Relaxed crystal structures

Al2MoF9 (P-3m1), relaxed in r2SCAN+U:
{"group": "P-3m1", "cell": {"a": 5.275, "c": 6.665}, "sites": [["Al", "2d", "1/3", "2/3", 0.3507], ["Mo", "1a", 0, 0, 0], ["F", "3f", 0.5, 0, 0.5], ["F", "6i", 0.1753, 0.8247, 0.1913]]}

Tl2MoF5 (C2/c), relaxed in HSE06:
{"group": "C2/c", "cell": {"a": 13.957, "b": 6.516, "c": 8.004, "beta": 122.63}, "sites": [["Tl", "8f", 0.1608, 0.4822, 0.4925], ["Mo", "4a", 0, 0, 0], ["F", "4e", 0, 0.9084, 0.25], ["F", "8f", 0.0489, 0.2894, 0.1117], ["F", "8f", 0.1637, 0.1022, 0.629]]}
